Relaxed crystal structures

NaI (P63/mmc), relaxed in r2SCAN+rVV10:
{"group": "P6_3/mmc", "cell": {"a": 5.364, "c": 6.411}, "sites": [["Na", "2c", "1/3", "2/3", 0.25], ["I", "2d", "1/3", "2/3", 0.75]]}

Na2LiI3 (Cmc21), relaxed in r2SCAN+rVV10:
{"group": "Cmc2_1", "cell": {"a": 15.22, "b": 9.002, "c": 6.495}, "sites": [["Li", "4a", 0, 0.3392, 0], ["Na", "8b", 0.3351, 0.3338, 0.9425], ["I", "4a", 0, 0.3577, 0.4316], ["I", "8b", 0.3449, 0.3238, 0.4393]]}

NaLiI2 (Pmc21), relaxed in r2SCAN+rVV10:
{"group": "Pmc2_1", "cell": {"a": 4.68, "b": 8.368, "c": 7.617}, "sites": [["Li", "2a", 0, 0.3346, 0], ["Na", "2b", 0.5, 0.824, 1.0018], ["I", "2a", 0, 0.363, 0.3598], ["I", "2b", 0.5, 0.8233, 0.4028]]}

Na2LiPS4 (I-42m), relaxed in r2SCAN+rVV10:
{"group": "I-42m", "cell": {"a": 7.026, "c": 6.276}, "sites": [["Na", "4c", 0, 0.5, 0], ["Li", "2b", 0, 0, 0.5], ["P", "2a", 0, 0, 0], ["S", "8i", 0.1659, 0.1659, 0.1961]]}

Na3PSe3S (R3m), relaxed in r2SCAN+rVV10:
{"group": "R3m", "cell": {"a": 10.322, "c": 6.011}, "sites": [["Na", "9b", 0.1561, 0.8439, 0.333], ["P", "3a", 0, 0, -0.0334], ["S", "3a", 0, 0, 0.3061], ["Se", "9b", 0.1177, 0.8823, 0.8448]]}

Na3PSe2S2 (Fmm2), relaxed in r2SCAN+rVV10:
{"group": "Fmm2", "cell": {"a": 9.53, "b": 10.435, "c": 7.204}, "sites": [["Na", "4a", 0, 0, 0.49], ["Na", "8b", 0.25, 0.25, 0.0672], ["P", "4a", 0, 0, 0.0024], ["S", "8d", 0.1752, 0, 0.1657], ["Se", "8c", 0, 0.1765, 0.826]]}

NaLiBr2 (Pmc21), relaxed in r2SCAN:
{"group": "Pmc2_1", "cell": {"a": 4.365, "b": 7.747, "c": 6.998}, "sites": [["Li", "2a", 0, 0.3361, 0], ["Na", "2b", 0.5, 0.822, 1], ["Br", "2a", 0, 0.3644, 0.3593], ["Br", "2b", 0.5, 0.8211, 0.4073]]}

NaLiCl2 (Pmc21), relaxed in r2SCAN+rVV10:
{"group": "Pmc2_1", "cell": {"a": 4.09, "b": 7.322, "c": 6.421}, "sites": [["Li", "2a", 0, 0.3363, 0], ["Na", "2b", 0.5, 0.8227, 0.9952], ["Cl", "2a", 0, 0.3679, 0.363], ["Cl", "2b", 0.5, 0.8205, 0.4135]]}

Na3SbS4 (I-43m), relaxed in r2SCAN+rVV10:
{"group": "I-43m", "cell": {"a": 7.113}, "sites": [["Na", "6b", 0, 0.5, 0.5], ["Sb", "2a", 0, 0, 0], ["S", "8c", 0.1904, 0.1904, 0.1904]]}
